Relaxed point defects in AgLiAl2Zn4O8 (Pc)

Each is one defect in a periodic cell, named by the atoms that it adds and removes. Nearby atoms may have rearranged, and its site needn't be the most stable one. Unless it was free, the lattice is the bulk crystal's, which may come from another functional.

O in place of one Ag atom (Ag3Al8Li4O33Zn16, charge -3), loosely relaxed in r2SCAN:
64
Lattice="8.1947 -5.6044 0.144 -8.1947 -5.6044 -0.144 1.7309 -5.6044 -8.0605" pbc="T T T"
Al -2.337 -10.256 -8.074
Al 1.797 -6.905 -7.935
O -0.008 -7.002 -7.784
O 0.153 -12.87 -7.63
O 4.424 -9.401 -7.578
O -3.806 -9.35 -7.612
Ag 0.683 -15.077 -7.152
Li 4.509 -12.986 -7.073
O 1.988 -8.551 -7.149
Li 4.509 -7.446 -7.059
O 2.78 -12.029 -6.633
O -1.374 -10.298 -6.62
O 2.948 -6.291 -6.635
O 6.774 -10.309 -6.53
Zn 3.041 -10.04 -6.204
Zn -0.79 -12.054 -6.072
Zn -4.797 -10.184 -6.094
Zn -0.8 -6.505 -6.124
O -2.439 -7.423 -5.416
O -6.382 -9.265 -5.294
Zn 2.093 -7.534 -5.282
O 5.73 -7.398 -5.283
Zn -1.978 -9.322 -5.065
Zn 2.137 -12.952 -5.007
Zn 6.031 -9.339 -5.014
O 0.632 -6.259 -4.767
O 1.925 -9.377 -4.738
O 0.55 -11.9 -4.624
O 4.526 -10.47 -4.508
O -3.588 -10.391 -4.538
Al -3.296 -6.505 -4.144
Al 4.853 -6.501 -3.999
Al 0.895 -4.677 -4.011
Al 0.865 -10.355 -3.825
O -4.755 -7.395 -3.667
O -0.768 -4.109 -3.746
O 3.35 -7.307 -3.582
O -0.741 -9.671 -3.535
Li 3.353 -9.362 -3.348
Li -4.556 -9.363 -3.14
Ag -0.273 -7.455 -3.035
Ag 7.74 -7.618 -2.779
O -2.365 -6.513 -2.648
O 1.937 -4.698 -2.579
O 5.783 -6.51 -2.515
O 1.959 -10.422 -2.423
Zn -5.583 -6.566 -2.053
Zn -1.717 -4.714 -2.077
Zn 2.445 -6.523 -2.012
Zn -1.63 -10.461 -1.944
O -3.256 -9.418 -1.408
O -3.333 -3.813 -1.401
O 1.046 -1.881 -1.314
O 0.987 -7.601 -1.103
Zn -2.892 -7.514 -1.043
Zn 5.213 -7.536 -0.916
O -0.282 -5.139 -0.881
Zn 1.291 -9.523 -0.828
Zn 1.131 -3.784 -0.799
O -0.188 -10.77 -0.672
O -4.4 -6.345 -0.475
O 3.657 -6.353 -0.434
Al 0.01 -6.594 -0.003
Al 4.099 -4.705 0.048

O in place of one Ag atom (Ag3Al8Li4O33Zn16, charge -2, atomic moments summing to 0.9 μB), loosely relaxed in r2SCAN:
64
Lattice="8.1947 -5.6044 0.144 -8.1947 -5.6044 -0.144 1.7309 -5.6044 -8.0605" pbc="T T T"
Al -2.338 -10.25 -8.073
Al 1.805 -6.834 -7.979
O 0.049 -7.128 -7.675
O 0.15 -12.863 -7.643
O -3.838 -9.393 -7.618
O 4.338 -9.396 -7.548
O 1.938 -8.593 -7.328
Ag 0.657 -15.053 -7.134
Li 4.506 -13.024 -7.068
Li 4.563 -7.423 -7.042
O 2.785 -12.067 -6.635
O -1.38 -10.297 -6.617
O 2.924 -6.38 -6.612
O 6.745 -10.312 -6.527
Zn -0.788 -12.051 -6.079
Zn -4.795 -10.233 -6.096
Zn 3.139 -10.148 -6.129
Zn -0.82 -6.487 -6.085
O -2.456 -7.423 -5.426
O -6.371 -9.303 -5.301
O 5.738 -7.401 -5.265
Zn 2.113 -7.467 -5.168
Zn -2.003 -9.321 -5.074
Zn 2.127 -12.989 -5.012
Zn 6.057 -9.332 -4.983
O 1.89 -9.341 -4.87
O 0.613 -6.26 -4.73
O 0.566 -11.889 -4.649
O 4.514 -10.464 -4.522
O -3.595 -10.415 -4.531
Al -3.307 -6.506 -4.154
Al 4.883 -6.511 -3.963
Al 0.89 -4.674 -3.999
Al 0.861 -10.323 -3.89
O -4.763 -7.395 -3.678
O -0.761 -4.083 -3.72
O -0.745 -9.663 -3.56
O 3.376 -7.327 -3.548
Li 3.357 -9.335 -3.365
Li -4.541 -9.354 -3.151
Ag -0.321 -7.46 -2.991
Ag 7.787 -7.578 -2.784
O -2.386 -6.48 -2.658
O 1.956 -4.706 -2.579
O 1.95 -10.388 -2.487
O 5.806 -6.506 -2.471
Zn -5.56 -6.521 -2.086
Zn -1.723 -4.702 -2.057
Zn -1.658 -10.407 -1.968
Zn 2.462 -6.538 -1.984
O -3.296 -9.398 -1.39
O -3.315 -3.786 -1.371
O 1.096 -1.866 -1.289
O 1 -7.61 -1.108
Zn -2.894 -7.492 -1.056
Zn 1.286 -9.529 -0.864
Zn 5.237 -7.516 -0.87
O -0.267 -5.155 -0.894
Zn 1.156 -3.814 -0.917
O -0.222 -10.763 -0.675
O -4.407 -6.334 -0.484
O 3.67 -6.343 -0.407
Al 0.017 -6.608 -0.009
Al 4.052 -4.679 0.063

O in place of one Zn atom (Ag4Al8Li4O33Zn15, charge -2), loosely relaxed in r2SCAN:
64
Lattice="8.1947 -5.6044 0.144 -8.1947 -5.6044 -0.144 1.7309 -5.6044 -8.0605" pbc="T T T"
O 0.228 -7.186 -7.912
O -3.909 -9.44 -7.804
O 0.156 -12.801 -7.719
O 4.287 -9.381 -7.555
Li 4.44 -13.035 -7.265
Li 4.57 -7.443 -7.044
Ag 0.498 -9.071 -6.907
Ag 0.475 -15.055 -6.828
O 2.801 -12.041 -6.806
O -1.449 -10.324 -6.652
O 6.69 -10.276 -6.657
O 2.861 -6.437 -6.64
Zn -4.706 -10.226 -6.158
Zn -0.718 -12.098 -6.089
Zn 3.492 -10.362 -6.032
O -3.533 -7.777 -5.6
O -6.25 -9.303 -5.311
O 5.849 -7.465 -5.287
O 1.955 -9.385 -5.208
Zn 2.488 -13.01 -5.087
Zn -2.107 -9.24 -5.144
Zn 2.296 -7.477 -5.092
Zn 6.228 -9.447 -5.023
O 0.777 -11.899 -4.773
O -1.566 -7.371 -4.72
O -3.564 -10.522 -4.571
O 4.661 -10.551 -4.449
Al -3.189 -6.67 -4.175
O 1.103 -6.313 -4.18
Al 0.993 -10.308 -4.038
Al 5.017 -6.581 -3.979
Al 1.047 -4.593 -3.926
O -0.637 -4.082 -3.684
O -0.612 -9.671 -3.641
O 3.569 -7.481 -3.524
O -4.741 -7.329 -3.473
Li -4.455 -9.286 -3.166
Li 3.749 -9.408 -3.062
Ag -0.4 -7.379 -3.145
Ag 7.973 -7.492 -2.932
O 2.035 -10.264 -2.607
O -2.342 -6.46 -2.535
O 5.952 -6.49 -2.506
O 2.071 -4.483 -2.484
Zn 2.484 -6.43 -2.208
Zn -1.634 -10.327 -2.066
Zn -5.633 -6.441 -2.052
Zn -1.696 -4.645 -2.095
O -3.305 -9.393 -1.479
O 0.824 -7.406 -1.381
O -3.323 -3.76 -1.412
O 1.019 -1.763 -1.164
Zn 1.276 -9.311 -1.071
Zn -2.962 -7.523 -1.019
Zn 5.237 -7.416 -0.903
Zn 1.218 -3.676 -0.923
O -0.241 -10.443 -0.675
O -0.319 -4.861 -0.718
O 3.617 -6.323 -0.56
O -4.451 -6.347 -0.466
Al -0.036 -6.473 -0.091
Al -4.109 -4.657 -0.087
Al 4.02 -4.67 -0.025
Al 0.042 -0.848 -0.003

O in place of one Zn atom (Ag4Al8Li4O33Zn15, charge -4), loosely relaxed in r2SCAN:
64
Lattice="8.1947 -5.6044 0.144 -8.1947 -5.6044 -0.144 1.7309 -5.6044 -8.0605" pbc="T T T"
Al -2.352 -10.299 -8.122
Al 1.689 -12.301 -7.914
Al 5.677 -10.308 -7.939
Al 1.743 -6.449 -7.821
O -3.855 -9.463 -7.665
O 0.077 -12.99 -7.595
O 0.171 -7.182 -7.55
Li 4.242 -7.445 -7.379
O 4.329 -9.395 -7.33
Li 4.488 -13.086 -6.971
Ag 0.442 -15.04 -6.765
O -1.441 -10.3 -6.642
O 2.791 -12.171 -6.528
O 6.66 -10.415 -6.488
O 2.822 -6.44 -6.399
Zn -0.847 -12.069 -6.087
Zn -4.666 -10.308 -6.069
Zn 3.219 -10.274 -6.008
Zn -0.721 -6.465 -5.961
O -6.201 -9.411 -5.411
O -2.381 -7.441 -5.415
O 1.775 -9.248 -5.167
Zn -1.975 -9.337 -5.063
O 5.772 -7.407 -5.142
Zn 6.046 -9.339 -4.955
Zn 2.104 -7.38 -4.855
Zn 2.04 -13.075 -4.842
O 0.564 -11.738 -4.818
O 0.651 -6.11 -4.635
O -3.52 -10.469 -4.474
O 4.513 -10.504 -4.413
Al -3.201 -6.54 -4.11
Al 0.872 -10.229 -4.035
Al 4.89 -6.555 -3.862
Al 0.98 -4.392 -3.833
O -4.594 -7.461 -3.678
O -0.858 -4.228 -3.719
O -0.718 -9.583 -3.538
O 3.472 -7.509 -3.408
O 1.184 -2.669 -3.176
Li -4.617 -9.399 -3.1
Li 3.644 -9.44 -3.013
Ag -0.165 -7.355 -2.98
Ag 7.553 -7.414 -2.669
O 1.94 -10.381 -2.612
O -2.288 -6.559 -2.615
O 2.111 -4.987 -2.596
Zn -5.785 -6.75 -2.289
O 5.749 -6.423 -2.32
Zn -1.701 -10.264 -1.957
Zn -1.7 -4.725 -2.048
Zn 2.481 -6.654 -1.852
O -3.348 -3.76 -1.39
O -3.38 -9.418 -1.323
Zn 1.316 -9.552 -0.952
O 0.949 -7.639 -1.002
Zn -2.946 -7.505 -1.039
Ag 0.662 -3.603 -0.819
Zn 5.296 -7.525 -0.707
O 1.217 -1.55 -0.747
O -0.338 -10.502 -0.564
O -4.424 -6.333 -0.58
O -0.572 -5.255 -0.597
O 3.675 -6.422 -0.28

O in place of one Zn atom (Ag4Al8Li4O33Zn15, charge -1, atomic moments summing to 0.9 μB), loosely relaxed in r2SCAN:
64
Lattice="8.1947 -5.6044 0.144 -8.1947 -5.6044 -0.144 1.7309 -5.6044 -8.0605" pbc="T T T"
Al 1.775 -6.446 -8.033
O -3.91 -9.442 -7.817
O 0.211 -7.162 -7.844
O 0.166 -12.877 -7.677
O 4.271 -9.383 -7.557
Li 4.434 -13.048 -7.262
Ag 0.527 -9.112 -6.998
Li 4.578 -7.433 -7.034
Ag 0.434 -15.168 -6.762
O 2.794 -12.051 -6.803
O -1.436 -10.311 -6.66
O 6.688 -10.164 -6.72
O 2.864 -6.431 -6.623
Zn -4.659 -10.22 -6.153
Zn -0.722 -12.077 -6.084
Zn 3.454 -10.364 -6.04
O -3.528 -7.808 -5.594
O -6.271 -9.312 -5.362
O 5.859 -7.465 -5.278
O 1.924 -9.378 -5.224
Zn 2.474 -13.003 -5.082
Zn -2.087 -9.234 -5.138
Zn 2.328 -7.487 -5.076
Zn 6.198 -9.425 -5.01
O 0.766 -11.901 -4.766
O -1.54 -7.343 -4.747
O -3.553 -10.525 -4.559
O 4.678 -10.559 -4.489
Al -3.181 -6.685 -4.189
O 1.143 -6.313 -4.154
Al 0.979 -10.306 -4.037
Al 5.031 -6.581 -3.962
Al 1.073 -4.592 -3.912
O -0.624 -4.097 -3.722
O -0.622 -9.661 -3.636
O 3.591 -7.497 -3.513
O -4.749 -7.31 -3.485
Li -4.428 -9.267 -3.182
Ag -0.399 -7.355 -3.159
Li 3.751 -9.411 -3.049
Ag 7.967 -7.506 -2.927
O 2.016 -10.267 -2.601
O -2.342 -6.473 -2.542
O 5.968 -6.49 -2.483
O 2.09 -4.459 -2.476
Zn 2.479 -6.444 -2.218
Zn -1.634 -10.316 -2.073
Zn -1.695 -4.658 -2.126
Zn -5.633 -6.442 -2.048
O -3.298 -9.379 -1.496
O 0.811 -7.412 -1.387
O -3.299 -3.757 -1.414
O 0.996 -1.748 -1.154
Zn 1.263 -9.315 -1.071
Zn -2.952 -7.515 -1.007
Zn 5.241 -7.417 -0.894
Zn 1.202 -3.665 -0.931
O -0.334 -4.876 -0.715
O -0.29 -10.409 -0.592
O 3.616 -6.321 -0.565
O -4.445 -6.347 -0.467
Al -0.045 -6.501 -0.085
Al -4.105 -4.653 -0.094
Al 3.98 -4.652 -0.094

O in place of one Zn atom (Ag4Al8Li4O33Zn15, charge -3, atomic moments summing to 0.9 μB), loosely relaxed in r2SCAN:
64
Lattice="8.1947 -5.6044 0.144 -8.1947 -5.6044 -0.144 1.7309 -5.6044 -8.0605" pbc="T T T"
Al -2.355 -10.296 -8.104
Al 1.707 -12.271 -7.931
Al 5.652 -10.312 -7.948
Al 1.726 -6.424 -7.824
O 0.088 -12.929 -7.609
O -3.864 -9.472 -7.647
O 0.172 -7.189 -7.571
O 4.262 -9.42 -7.38
Li 4.237 -7.448 -7.378
Li 4.48 -13.091 -6.975
Ag 0.415 -15.002 -6.784
O -1.427 -10.303 -6.635
O 2.768 -12.158 -6.51
O 6.637 -10.4 -6.493
O 2.81 -6.448 -6.414
Zn -0.836 -12.064 -6.077
Zn -4.678 -10.316 -6.05
Zn 3.231 -10.276 -5.975
Zn -0.751 -6.477 -6
O -6.228 -9.404 -5.405
O -2.394 -7.447 -5.419
O 1.751 -9.275 -5.172
Zn -1.981 -9.342 -5.06
O 5.793 -7.417 -5.136
Zn 2.057 -13.072 -4.853
Zn 6.052 -9.345 -4.945
Zn 2.083 -7.397 -4.867
O 0.517 -11.795 -4.702
O 0.613 -6.114 -4.655
O -3.526 -10.475 -4.461
O 4.524 -10.504 -4.403
Al -3.206 -6.551 -4.112
Al 0.861 -10.232 -4.008
Al 4.902 -6.565 -3.866
Al 0.978 -4.451 -3.847
O -4.617 -7.45 -3.667
O -0.843 -4.15 -3.673
O -0.73 -9.588 -3.529
O 3.471 -7.506 -3.426
O 1.24 -2.713 -3.161
Li -4.61 -9.414 -3.09
Li 3.655 -9.427 -3.004
Ag -0.161 -7.386 -2.99
Ag 7.648 -7.454 -2.697
O 1.949 -10.358 -2.597
O -2.29 -6.566 -2.617
O 2.108 -5.005 -2.602
O 5.814 -6.472 -2.342
Zn -5.691 -6.654 -2.241
Zn -1.722 -10.272 -1.96
Zn -1.722 -4.759 -2.037
Zn 2.486 -6.672 -1.864
O -3.343 -3.772 -1.381
O -3.395 -9.422 -1.325
O 0.955 -7.628 -1.001
Zn -2.942 -7.517 -1.036
Zn 1.309 -9.534 -0.937
Ag 0.688 -3.532 -0.857
O 1.188 -1.521 -0.802
Zn 5.284 -7.529 -0.718
O -0.352 -10.485 -0.565
O -4.428 -6.338 -0.569
O -0.48 -5.206 -0.644
O 3.676 -6.427 -0.291

O in place of one Al atom (Ag4Al7Li4O33Zn16, charge +1), loosely relaxed in r2SCAN:
64
Lattice="8.1947 -5.6044 0.144 -8.1947 -5.6044 -0.144 1.7309 -5.6044 -8.0605" pbc="T T T"
Al -2.398 -10.239 -8.115
O 1.16 -11.715 -7.993
Al 5.823 -10.311 -7.953
Al 1.781 -6.533 -7.971
O 0.001 -12.633 -7.845
O -3.9 -9.417 -7.649
O 0.207 -7.277 -7.647
O 4.321 -9.452 -7.482
Ag 0.759 -9.438 -7.31
Ag 0.536 -14.671 -7.044
Li 4.633 -13.073 -6.998
Li 4.543 -7.408 -7.013
O -1.361 -10.239 -6.692
O 2.858 -6.463 -6.572
O 6.836 -10.347 -6.518
Zn -0.851 -12.01 -6.088
Zn -4.787 -10.263 -6.095
Zn -0.714 -6.521 -6.029
Zn 3.43 -10.219 -5.877
O 3.511 -12.128 -5.788
O -2.307 -7.483 -5.503
O -6.382 -9.36 -5.31
O 5.791 -7.396 -5.316
O 1.84 -9.27 -5.235
Zn -1.971 -9.308 -5.064
Zn 6.207 -9.288 -5.012
Zn 2.171 -7.369 -4.952
Zn 2.08 -13.05 -4.897
O 0.58 -11.738 -4.791
O -3.523 -10.435 -4.566
O 0.587 -6.311 -4.566
Al -3.495 -6.605 -4.464
O 4.729 -10.353 -4.209
Al 0.926 -10.176 -4.015
Al 5.001 -6.513 -3.967
Al 0.893 -4.687 -3.964
O -0.703 -4.004 -3.632
O -0.632 -9.38 -3.528
O -4.761 -7.511 -3.482
O 3.528 -7.353 -3.538
Li -4.49 -9.408 -3.159
Li 3.57 -9.26 -2.994
Ag 8.005 -7.457 -2.933
O -2.362 -6.678 -2.919
O 1.982 -10.397 -2.627
Ag -0.478 -7.363 -2.551
Zn -2.174 -4.73 -2.566
O 5.959 -6.463 -2.484
O 1.961 -4.704 -2.531
Zn -5.723 -6.535 -2.106
Zn -1.629 -10.312 -2.011
Zn 2.621 -6.502 -1.984
O 1.244 -7.794 -1.769
O -3.307 -9.415 -1.369
O -3.365 -3.747 -1.401
Zn -3.187 -7.489 -1.345
O -0.528 -5.64 -1.263
O 0.953 -1.902 -1.091
Zn 1.331 -9.492 -0.956
Zn 1.425 -3.748 -0.974
Zn 5.322 -7.466 -0.906
O -0.269 -10.544 -0.601
O -4.492 -6.314 -0.525
O 3.747 -6.365 -0.393

O in place of one Al atom (Ag4Al7Li4O33Zn16, charge -1), loosely relaxed in r2SCAN:
64
Lattice="8.1947 -5.6044 0.144 -8.1947 -5.6044 -0.144 1.7309 -5.6044 -8.0605" pbc="T T T"
Al -2.389 -10.29 -8.085
Al 1.834 -6.576 -7.961
O 0.042 -12.421 -7.668
O 1.194 -11.564 -7.597
O -3.919 -9.532 -7.639
O 4.283 -9.513 -7.571
O 0.266 -7.376 -7.581
Ag 0.732 -9.544 -7.352
Ag 0.55 -14.559 -7.233
Li 4.49 -13.121 -7.154
Li 4.527 -7.472 -7.092
O 6.867 -10.34 -6.605
O -1.405 -10.25 -6.619
O 2.869 -6.573 -6.529
Zn -4.768 -10.357 -6.089
Zn 3.36 -10.31 -5.988
Zn -0.732 -6.51 -6.038
Zn -0.888 -12.008 -5.94
O 3.524 -12.207 -5.84
O -2.295 -7.476 -5.454
O -6.377 -9.428 -5.432
O 1.706 -9.423 -5.301
O 5.724 -7.419 -5.306
Zn 6.124 -9.335 -5.093
Zn 2.109 -13.139 -4.962
Zn -2.002 -9.305 -4.995
Zn 2.133 -7.528 -4.956
O 0.559 -11.971 -4.616
O 0.617 -6.385 -4.624
O -3.564 -10.489 -4.519
Al -3.498 -6.563 -4.464
O 4.613 -10.326 -4.365
Al 0.923 -4.754 -4.07
Al 0.884 -10.332 -3.999
Al 4.944 -6.574 -3.933
O -0.685 -4.056 -3.911
O -0.682 -9.66 -3.583
O -4.761 -7.525 -3.541
O 3.465 -7.432 -3.52
Li -4.499 -9.407 -3.148
Li 3.647 -9.339 -2.977
O -2.452 -6.48 -2.879
Ag 7.984 -7.717 -2.743
O 1.998 -10.363 -2.635
O 1.973 -4.747 -2.619
Ag -0.504 -7.282 -2.484
O 5.936 -6.558 -2.472
Zn -1.905 -4.703 -2.399
Zn -5.552 -6.485 -2.113
Zn -1.632 -10.375 -2.032
Zn 2.546 -6.568 -1.964
O -3.296 -9.407 -1.402
O -3.44 -3.793 -1.401
O 1.149 -7.634 -1.293
Zn -2.972 -7.476 -1.293
O -0.632 -3.758 -1.282
Zn 1.328 -3.755 -1.066
O 1.156 -1.759 -1.072
Zn 1.298 -9.473 -0.987
Zn 5.351 -7.56 -0.877
O -0.298 -10.598 -0.566
O -4.384 -6.379 -0.485
O 3.796 -6.396 -0.42
Al 4.084 -4.726 0.047

O in place of one Al atom (Ag4Al7Li4O33Zn16, charge -3), loosely relaxed in r2SCAN:
64
Lattice="8.1947 -5.6044 0.144 -8.1947 -5.6044 -0.144 1.7309 -5.6044 -8.0605" pbc="T T T"
Al 1.806 -6.598 -8.012
O -3.931 -9.402 -7.653
O -0.22 -12.951 -7.582
O 4.294 -9.381 -7.559
O 0.196 -7.224 -7.633
O 1.281 -13.154 -7.473
Ag 0.945 -9.711 -7.076
Li 4.543 -7.414 -7.092
Ag 0.548 -15.296 -6.953
Li 4.686 -13.043 -6.995
O -1.439 -10.174 -6.694
O 2.858 -6.5 -6.58
O 6.649 -10.378 -6.507
Zn -0.845 -11.922 -6.086
Zn -4.772 -10.288 -6.109
Zn -0.741 -6.511 -6.026
O 3.598 -12.044 -5.878
Zn 3.42 -10.138 -5.946
Zn 2.002 -13.011 -5.53
O -2.32 -7.439 -5.414
O -6.267 -9.334 -5.276
O 5.766 -7.338 -5.31
O 1.795 -9.249 -5.128
Zn -1.97 -9.274 -5.022
Zn 6.144 -9.239 -5
Zn 2.136 -7.35 -4.902
O 0.624 -11.797 -4.804
O 0.613 -6.207 -4.654
O -3.54 -10.426 -4.559
Al -3.543 -6.49 -4.42
O 4.615 -10.236 -4.312
Al 0.929 -10.266 -3.956
Al 4.999 -6.49 -3.955
Al 0.934 -4.62 -3.975
O -0.67 -3.911 -3.776
O -0.688 -9.678 -3.615
O -4.775 -7.488 -3.588
O 3.537 -7.337 -3.56
Li -4.565 -9.32 -3.236
Li 3.585 -9.272 -2.975
Ag 8.029 -7.416 -2.872
O -2.519 -6.394 -2.832
O 2.017 -10.442 -2.596
O 2.01 -4.69 -2.567
Ag -0.591 -7.191 -2.525
O 5.929 -6.484 -2.463
Zn -1.881 -4.611 -2.3
Zn -5.623 -6.601 -2.139
Zn -1.653 -10.28 -2.034
O 1.277 -7.813 -1.954
Zn 2.582 -6.494 -1.988
O -3.322 -9.406 -1.404
O -3.452 -3.687 -1.427
Zn -2.95 -7.442 -1.229
O 1.044 -1.906 -1.097
Zn 1.265 -9.386 -0.982
O -0.521 -4.71 -0.99
Zn 1.179 -3.87 -0.967
Zn 5.337 -7.473 -0.866
O -0.209 -10.646 -0.729
O -4.454 -6.305 -0.507
O 3.739 -6.348 -0.406
Al -4.155 -4.612 -0.085
Al 4.028 -4.666 0.051

O in place of one Al atom (Ag4Al7Li4O33Zn16, charge -5), loosely relaxed in r2SCAN:
64
Lattice="8.1947 -5.6044 0.144 -8.1947 -5.6044 -0.144 1.7309 -5.6044 -8.0605" pbc="T T T"
Al 1.858 -6.59 -8.02
O -1.787 -13.764 -7.818
Ag 0.636 -14.508 -7.614
O 4.223 -9.552 -7.586
O -3.883 -9.311 -7.586
O 0.307 -7.286 -7.602
Li 4.54 -7.489 -7.517
Li 4.28 -12.888 -7.362
Ag 0.917 -10.04 -7.042
O 0.69 -12.513 -6.753
O -1.482 -10.4 -6.8
Zn -1.181 -12.355 -6.585
O 2.942 -6.51 -6.619
O 6.919 -10.424 -6.542
Zn -4.75 -10.284 -6.146
Zn 3.508 -10.31 -5.955
Zn -0.659 -6.542 -6.021
O 3.654 -12.21 -5.739
Zn 1.938 -13.005 -5.364
O -6.299 -9.379 -5.401
O -2.159 -7.522 -5.327
Zn -1.906 -9.4 -5.16
O 1.915 -9.335 -5.188
Zn 6.223 -9.34 -5.111
O 5.752 -7.464 -5.118
Zn 2.252 -7.423 -5.005
O -3.512 -10.483 -4.615
O 0.723 -6.342 -4.639
Al -3.381 -6.595 -4.384
O 4.715 -10.335 -4.273
Al 0.977 -4.711 -4.083
O 1.168 -11.896 -3.956
Al 1.051 -10.167 -3.887
Al 4.994 -6.509 -3.888
O -0.633 -4.062 -3.861
O -0.608 -9.685 -3.72
O 3.483 -7.3 -3.472
O -4.529 -7.534 -3.359
Li -4.507 -9.42 -3.284
Li 3.748 -9.19 -2.97
Ag 7.833 -7.657 -2.85
O -2.283 -6.441 -2.794
O 2.021 -4.681 -2.655
O 2.076 -9.905 -2.499
O 5.965 -6.498 -2.436
Zn -5.84 -6.383 -2.411
Zn -1.901 -4.568 -2.358
Zn -1.568 -10.275 -2.137
Zn 2.676 -6.382 -1.9
Ag -0.501 -7.06 -1.798
O -3.333 -9.641 -1.749
Zn -3.388 -7.535 -1.596
O -3.38 -3.567 -1.429
O -0.499 -4.674 -1.076
O 1.088 -1.886 -1.114
Zn 1.206 -3.866 -1.033
Zn 1.278 -9.227 -0.893
O 1.356 -7.329 -0.901
Zn 5.362 -7.351 -0.753
O -4.689 -6.042 -0.825
O -0.182 -10.614 -0.701
O 3.859 -6.197 -0.333
Al -4.193 -4.526 -0.174
Al 4.225 -4.398 0.062

O in place of one Al atom (Ag4Al7Li4O33Zn16, charge -2, atomic moments summing to 0.9 μB), loosely relaxed in r2SCAN:
64
Lattice="8.1947 -5.6044 0.144 -8.1947 -5.6044 -0.144 1.7309 -5.6044 -8.0605" pbc="T T T"
Al 1.798 -6.568 -7.982
O -0.098 -12.718 -7.68
O -3.914 -9.424 -7.655
O 4.302 -9.396 -7.563
O 0.193 -7.224 -7.647
O 1.248 -13.088 -7.512
Ag 0.921 -9.681 -7.118
Li 4.537 -7.427 -7.084
Ag 0.382 -14.965 -7.02
Li 4.651 -13.062 -7.019
O -1.421 -10.192 -6.681
O 2.861 -6.506 -6.564
O 6.713 -10.383 -6.522
Zn -4.767 -10.3 -6.118
Zn -0.842 -11.912 -6.012
Zn 3.384 -10.174 -5.979
Zn -0.733 -6.554 -6.035
O 3.57 -12.079 -5.878
O -6.357 -9.373 -5.395
O -2.327 -7.447 -5.435
O 5.785 -7.346 -5.312
Zn 2.12 -13.056 -5.121
O 1.787 -9.277 -5.143
Zn -1.977 -9.278 -5.023
Zn 6.118 -9.26 -4.993
Zn 2.141 -7.382 -4.905
O 0.634 -11.837 -4.767
O 0.61 -6.244 -4.666
O -3.553 -10.425 -4.559
Al -3.535 -6.491 -4.449
O 4.594 -10.248 -4.347
Al 0.929 -10.276 -3.961
Al 4.991 -6.494 -3.958
Al 0.921 -4.654 -4.005
O -0.677 -3.935 -3.804
O -0.688 -9.689 -3.618
O -4.797 -7.503 -3.589
O 3.537 -7.351 -3.557
Li -4.514 -9.354 -3.19
Li 3.599 -9.28 -2.982
O -2.525 -6.391 -2.872
Ag 7.975 -7.478 -2.82
O 2.011 -10.453 -2.595
Ag -0.589 -7.225 -2.587
O 2.026 -4.668 -2.616
O 5.923 -6.468 -2.463
Zn -1.852 -4.625 -2.287
Zn -5.629 -6.592 -2.108
Zn -1.614 -10.299 -2.022
Zn 2.566 -6.486 -2.003
O 1.258 -7.795 -1.891
O -3.288 -9.393 -1.372
O -3.43 -3.707 -1.427
Zn -2.999 -7.447 -1.32
O 1.034 -1.868 -1.084
Zn 1.309 -9.413 -0.995
O -0.467 -4.74 -1.007
Zn 1.199 -3.848 -0.993
Zn 5.326 -7.479 -0.875
O -0.242 -10.562 -0.602
O -4.425 -6.324 -0.506
O 3.733 -6.35 -0.415
Al -4.133 -4.623 -0.077
Al 4.032 -4.683 0.055

O in place of one Al atom (Ag4Al7Li4O33Zn16, charge -4, atomic moments summing to 0.9 μB), loosely relaxed in r2SCAN:
64
Lattice="8.1947 -5.6044 0.144 -8.1947 -5.6044 -0.144 1.7309 -5.6044 -8.0605" pbc="T T T"
Al 1.842 -6.576 -8.015
O -1.726 -13.762 -7.798
Ag 0.65 -14.451 -7.61
O 4.24 -9.527 -7.585
O -3.878 -9.307 -7.59
O 0.307 -7.304 -7.601
Li 4.535 -7.483 -7.489
Li 4.294 -12.89 -7.344
Ag 0.972 -10.223 -7.097
O -1.458 -10.394 -6.792
O 0.687 -12.497 -6.734
Zn -1.212 -12.341 -6.553
O 2.93 -6.507 -6.615
O 6.933 -10.435 -6.544
Zn -4.749 -10.287 -6.145
Zn -0.653 -6.557 -6.02
Zn 3.54 -10.29 -5.942
O 3.646 -12.194 -5.738
O -6.334 -9.381 -5.448
Zn 1.957 -13.012 -5.32
O -2.163 -7.521 -5.321
O 1.883 -9.361 -5.246
Zn -1.903 -9.399 -5.149
Zn 6.235 -9.348 -5.122
O 5.739 -7.478 -5.11
Zn 2.23 -7.444 -5.019
O -3.514 -10.484 -4.618
O 0.708 -6.359 -4.608
Al -3.38 -6.598 -4.387
O 4.736 -10.342 -4.248
Al 0.973 -4.712 -4.095
O 1.141 -11.892 -3.963
Al 1.041 -10.16 -3.902
Al 4.973 -6.516 -3.889
O -0.637 -4.067 -3.855
O -0.605 -9.643 -3.695
O 3.458 -7.307 -3.478
O -4.534 -7.52 -3.358
Li -4.487 -9.419 -3.277
Li 3.749 -9.184 -2.966
Ag 7.813 -7.655 -2.858
O -2.266 -6.465 -2.75
O 2.024 -4.669 -2.668
O 2.078 -9.905 -2.518
O 5.944 -6.502 -2.434
Zn -5.852 -6.369 -2.41
Zn -1.935 -4.55 -2.395
Zn -1.576 -10.294 -2.147
Zn 2.672 -6.378 -1.908
Ag -0.458 -6.976 -1.827
O -3.329 -9.63 -1.739
Zn -3.417 -7.533 -1.582
O -3.37 -3.576 -1.422
O -0.463 -4.69 -1.131
Zn 1.249 -3.831 -1.051
O 1.065 -1.872 -1.122
Zn 1.305 -9.251 -0.899
O 1.321 -7.335 -0.914
O -4.694 -6.051 -0.81
O -0.202 -10.58 -0.675
Zn 5.355 -7.351 -0.742
O 3.838 -6.201 -0.339
Al -4.183 -4.532 -0.164
Al 4.238 -4.409 0.065
